Relaxed structures: C2/m Pt3Si(11-1) on P21/c MoO2(010)

1 cell of Pt3Si(11-1) on 1 of MoO2(010), with [1-10] along [100]; the film is strained by +0.8% and +0.1% in the plane and −0.2% along its normal. The learned potential PET-MAD placed the film on the substrate, for up to three pairs of terminations. DFT then relaxed up to 6 Å on each side of the interface, with the rest of the substrate held and the rest of the film rigid, and the same atoms of each slab alone.

The interface (10 Mo, 20 O, 18 Pt and 6 Si atoms), relaxed in r2SCAN+rVV10:
54
Lattice="5.5338 0 0 -2.6986 4.8711 0 0 0 38.4" pbc="T T F"
O 0.161 0.01 6.722
O -0.855 2.703 7.016
Mo 4.905 1.095 8.069
Mo -1.967 3.765 8.165
O 3.235 1.938 8.934
O 1.826 4.236 8.999
O 0.453 1.832 9.391
O -0.8 4.432 9.463
Mo 2.061 1.383 10.485
Mo 0.754 3.479 10.545
O 3.636 0.439 11.426
O 2.386 3.035 11.539
O 0.956 0.585 11.845
O -0.492 2.874 11.932
Mo 4.865 1.039 12.887
Mo -2.03 3.832 12.963
O 3.297 1.978 13.836
O 1.834 4.258 13.939
O 0.422 1.832 14.314
O -0.824 4.42 14.414
Mo 2.084 1.413 15.309
Mo 0.753 3.487 15.399
O 3.683 0.504 16.234
O 2.495 3.076 16.278
O 1.031 0.695 16.829
O -0.42 2.937 16.896
Mo 4.844 1.069 17.724
Mo -2.108 3.896 17.798
O 1.611 4.185 18.459
O 3.109 1.893 18.565
Si 2.438 1.566 20.046
Pt -1.055 4.203 20.093
Pt 0.062 1.515 20.473
Pt 1.635 3.918 20.506
Pt 3.414 2.454 22.089
Si 0.197 3.199 22.334
Pt 1.619 0.348 22.594
Pt 4.482 0.114 23.024
Pt 1.381 2.494 24.263
Pt 4.203 2.204 24.838
Si 3.004 4.305 24.928
Pt -0.148 4.786 25.043
Pt 0.479 1.073 26.662
Si 2.86 1.551 26.778
Pt 1.647 3.655 26.857
Pt -1.025 3.351 27.469
Pt 3.987 0.866 28.706
Pt 1.257 0.532 29.206
Pt 2.364 3.155 29.383
Si 0.017 2.687 29.541
Pt 0.531 4.518 31.147
Si 2.957 4.522 31.333
Pt 4.085 2.375 31.375
Pt 1.254 1.684 31.603

The slab of P21/c MoO2(010) alone (10 Mo and 20 O atoms), relaxed in r2SCAN+rVV10:
30
Lattice="5.5338 0 0 -2.6986 4.8711 0 0 0 25.6" pbc="T T F"
O 0.161 0.01 6.601
O -0.855 2.703 6.895
Mo 4.905 1.095 7.948
Mo -1.967 3.765 8.044
O 3.235 1.938 8.813
O 1.826 4.236 8.878
O 0.453 1.832 9.27
O -0.8 4.432 9.342
Mo 2.061 1.383 10.363
Mo 0.754 3.479 10.424
O 3.636 0.439 11.305
O 2.386 3.035 11.418
O 0.956 0.585 11.724
O -0.492 2.874 11.811
Mo 4.865 1.039 12.766
Mo -2.03 3.832 12.842
O 3.303 1.983 13.773
O 1.854 4.265 13.848
O 0.425 1.813 14.218
O -0.82 4.408 14.334
Mo 2.074 1.387 15.188
Mo 0.809 3.48 15.234
O 3.678 0.503 16.216
O 2.478 3.046 16.283
O 1.081 0.669 16.869
O -0.222 3.002 16.916
Mo 4.826 1.182 17.537
Mo -1.965 3.694 17.604
O 3.87 2.234 18.848
O 2.54 4.741 18.868

The strained slab of C2/m Pt3Si(11-1) alone (18 Pt and 6 Si atoms), relaxed in r2SCAN+rVV10:
24
Lattice="5.5338 0 0 -2.6986 4.8711 0 0 0 25.6" pbc="T T F"
Pt -0.965 4.32 7.052
Si 2.836 1.512 7.33
Pt 1.709 3.64 7.286
Pt -0.283 1.512 7.521
Si 0.233 3.348 9.123
Pt 3.424 2.898 9.294
Pt 1.692 0.646 9.429
Pt 4.499 0.295 9.95
Pt 1.246 2.66 11.185
Pt 4.117 2.351 11.835
Si 2.913 4.449 11.866
Pt 2.46 0.059 11.981
Pt 0.388 1.217 13.6
Si 2.769 1.695 13.716
Pt 1.556 3.799 13.795
Pt -1.116 3.495 14.407
Pt 3.896 1.01 15.644
Pt 1.166 0.677 16.144
Pt 2.272 3.299 16.321
Si -0.075 2.832 16.479
Pt 0.44 4.662 18.085
Pt 3.993 2.519 18.312
Si 2.866 4.666 18.271
Pt 1.163 1.829 18.541

The interface (10 Mo, 20 O, 18 Pt and 6 Si atoms), relaxed in r2SCAN+rVV10:
54
Lattice="5.5338 0 0 -2.6986 4.8711 0 0 0 38.4" pbc="T T F"
O 0.161 0.01 6.729
O -0.855 2.703 7.023
Mo 4.905 1.095 8.075
Mo -1.967 3.765 8.172
O 3.235 1.938 8.941
O 1.826 4.236 9.006
O 0.453 1.832 9.398
O -0.8 4.432 9.469
Mo 2.061 1.383 10.491
Mo 0.754 3.479 10.552
O 3.636 0.439 11.432
O 2.386 3.035 11.546
O 0.956 0.585 11.852
O -0.492 2.874 11.939
Mo 4.865 1.039 12.894
Mo -2.03 3.832 12.97
O 3.301 1.983 13.854
O 1.834 4.252 13.94
O 0.425 1.821 14.328
O -0.82 4.42 14.421
Mo 2.09 1.41 15.323
Mo 0.765 3.479 15.393
O 3.717 0.49 16.223
O 2.464 3.089 16.319
O 1.061 0.662 16.848
O -0.397 2.947 16.927
Mo 4.844 1.064 17.685
Mo -2.066 3.863 17.828
O 3.254 1.932 18.436
O 1.58 4.192 18.62
Si 0.933 4.154 20.146
Pt -1.383 4.186 20.32
Pt 3.004 1.625 20.443
Pt 0.193 1.845 20.578
Pt 2.094 3.745 22.148
Si 0.811 0.674 22.629
Pt -0.652 3.29 22.841
Pt 3.208 0.98 22.968
Pt 1.191 2.176 24.527
Si 3.541 2.657 24.704
Pt 2.409 4.775 24.774
Pt -0.316 4.518 25.3
Pt -0.787 1.98 26.578
Si 0.901 3.805 27.143
Pt 2.015 1.697 27.15
Pt -2.255 4.294 27.396
Pt 3.897 0.594 28.825
Pt -0.386 3.145 29.087
Si 0.764 0.946 29.317
Pt 2.388 2.823 29.658
Pt 2.236 0.386 31.153
Pt 5.054 0.109 31.309
Si 3.741 2.222 31.488
Pt 0.433 2.73 31.636

The strained slab of C2/m Pt3Si(11-1) alone (18 Pt and 6 Si atoms), relaxed in r2SCAN+rVV10:
24
Lattice="5.5338 0 0 -2.6986 4.8711 0 0 0 25.6" pbc="T T F"
Si 1.063 4.22 7.155
Pt -1.242 4.259 7.167
Pt -0.691 1.45 7.338
Pt 2.102 2.075 7.284
Si 0.872 1.158 9.166
Pt 2.419 3.999 9.207
Pt -0.431 3.253 9.564
Pt 3.235 1.072 9.773
Pt 1.266 2.22 11.394
Si 3.638 2.803 11.446
Pt 2.416 4.87 11.707
Pt -0.284 4.62 12.123
Pt -0.755 2.082 13.401
Pt 2.047 1.798 13.973
Si 0.933 3.907 13.966
Pt -2.223 4.396 14.219
Pt 3.929 0.696 15.648
Pt -0.354 3.247 15.909
Si 0.797 1.048 16.14
Pt 2.42 2.925 16.48
Pt 2.268 0.488 17.975
Pt 5.086 0.211 18.132
Si 3.773 2.324 18.311
Pt 0.465 2.832 18.458
